Relaxed surfaces of K2CuP (Cmcm)

Miller indices refer to the conventional cell with roughly a = 9.8 Å, b = 7.3 Å, c = 5.8 Å. A slab's termination, or an adsorbate's site, needn't be the most stable one. Unless it was free, the lattice is the bulk crystal's, which may come from another functional.

A (010) slab (6 Cu, 12 K and 6 P atoms), relaxed in r2SCAN+rVV10:
24
Lattice="5.6504 0 0 0 9.769 0 0 0 26.3684" pbc="T T F"
K 4.238 2.892 7.649
K 4.238 6.877 7.649
P 4.238 0 8.175
Cu 0.16 0 9.64
Cu 2.665 0 9.64
K 1.413 3.137 10.574
K 1.413 6.632 10.574
P 4.238 4.884 11.44
P 1.413 0 11.463
K 4.238 1.653 12.057
K 4.238 8.116 12.057
Cu 0 4.884 13.184
Cu 2.825 4.884 13.184
K 1.413 1.653 14.312
K 1.413 8.116 14.312
P 4.238 0 14.905
P 1.413 4.884 14.929
K 4.238 3.137 15.795
K 4.238 6.632 15.795
Cu 2.986 0 16.728
Cu 5.49 0 16.728
P 1.413 0 18.193
K 1.413 2.892 18.72
K 1.413 6.877 18.72

A (010) slab (12 Cu, 24 K and 12 P atoms), relaxed in r2SCAN+rVV10:
48
Lattice="5.6504 0 0 0 19.5379 0 0 0 26.6158" pbc="T T F"
Cu 3.041 0.002 8.142
Cu 5.435 0.002 8.142
K 1.413 16.368 8.448
K 1.413 3.183 8.531
K 1.413 12.738 8.611
K 1.413 6.77 8.712
P 4.238 14.59 9.539
P 1.413 0 9.571
P 4.238 4.945 9.714
P 1.413 9.774 9.818
K 4.238 8.185 10.39
K 4.238 11.398 10.376
K 4.238 1.786 10.507
K 4.238 17.714 10.494
Cu 0.005 14.634 11.237
Cu 2.82 14.634 11.237
Cu 0.022 4.894 11.397
Cu 2.803 4.894 11.397
K 1.413 1.635 12.54
K 1.413 8.152 12.593
K 1.413 11.391 12.617
K 1.413 17.918 12.583
P 1.413 14.684 12.945
P 1.413 4.86 13.141
P 4.238 0.024 13.475
P 4.238 9.738 13.671
K 4.238 6.504 14.033
K 4.238 13.031 13.999
K 4.238 16.27 14.023
K 4.238 3.25 14.075
Cu 2.847 19.528 15.219
Cu 5.629 19.528 15.219
Cu 2.83 9.788 15.379
Cu 5.646 9.788 15.379
K 1.413 3.098 16.108
K 1.413 6.708 16.122
K 1.413 13.024 16.24
K 1.413 16.238 16.225
P 4.238 14.649 16.798
P 1.413 19.477 16.901
P 4.238 4.884 17.045
P 1.413 9.832 17.077
K 4.238 17.652 17.904
K 4.238 11.684 18.005
K 4.238 1.701 18.084
K 4.238 8.054 18.168
Cu 0.216 4.883 18.474
Cu 2.61 4.883 18.474

A (010) slab (20 Cu, 40 K and 20 P atoms), relaxed in r2SCAN+rVV10 with the first 32 atoms held:
80
Lattice="5.6504 0 0 0 19.5379 0 0 0 33.9863" pbc="T T F"
P 4.238 0 13.432
P 4.238 9.769 13.432
K 4.238 3.24 14.097
K 4.238 6.529 14.097
K 4.238 13.009 14.097
K 4.238 16.298 14.097
Cu 0 0 15.151
Cu 2.825 0 15.151
Cu 0 9.769 15.151
Cu 2.825 9.769 15.151
K 1.413 3.24 16.204
K 1.413 6.529 16.204
K 1.413 13.009 16.204
K 1.413 16.298 16.204
P 1.413 0 16.869
P 1.413 9.769 16.869
P 4.238 4.884 17.117
P 4.238 14.653 17.117
K 4.238 1.644 17.782
K 4.238 8.125 17.782
K 4.238 11.413 17.782
K 4.238 17.894 17.782
Cu 0 4.884 18.836
Cu 2.825 4.884 18.836
Cu 0 14.653 18.836
Cu 2.825 14.653 18.836
K 1.413 1.644 19.89
K 1.413 8.125 19.89
K 1.413 11.413 19.89
K 1.413 17.894 19.89
P 1.413 4.884 20.555
P 1.413 14.653 20.555
Cu 3.041 0 8.122
Cu 5.435 0 8.122
K 1.413 3.178 8.535
K 1.413 16.359 8.538
K 1.413 6.743 8.66
K 1.413 12.797 8.667
P 1.413 0 9.552
P 4.238 4.935 9.72
P 1.413 9.768 9.7
P 4.238 14.602 9.727
K 4.238 8.172 10.32
K 4.238 11.363 10.32
K 4.238 1.785 10.492
K 4.238 17.751 10.494
Cu 0.017 4.887 11.409
Cu 2.808 4.887 11.409
Cu 0.019 14.651 11.416
Cu 2.806 14.651 11.416
K 1.413 1.647 12.526
K 1.413 8.114 12.489
K 1.413 11.422 12.491
K 1.413 17.894 12.528
P 1.413 4.851 13.149
P 1.413 14.687 13.157
P 4.238 9.802 20.837
P 4.238 19.505 20.829
K 4.238 3.231 21.496
K 4.238 6.54 21.497
K 4.238 13.007 21.46
K 4.238 16.298 21.458
Cu 2.844 0.002 22.57
Cu 5.631 0.002 22.57
Cu 2.843 9.766 22.577
Cu 5.633 9.766 22.577
K 1.413 12.868 23.494
K 1.413 16.44 23.493
K 1.413 3.29 23.666
K 1.413 6.482 23.667
P 1.413 0.052 24.259
P 4.238 4.885 24.286
P 1.413 9.718 24.267
P 4.238 14.653 24.434
K 4.238 1.856 25.32
K 4.238 7.911 25.326
K 4.238 17.832 25.448
K 4.238 11.475 25.451
Cu 0.216 14.653 25.864
Cu 2.609 14.653 25.864
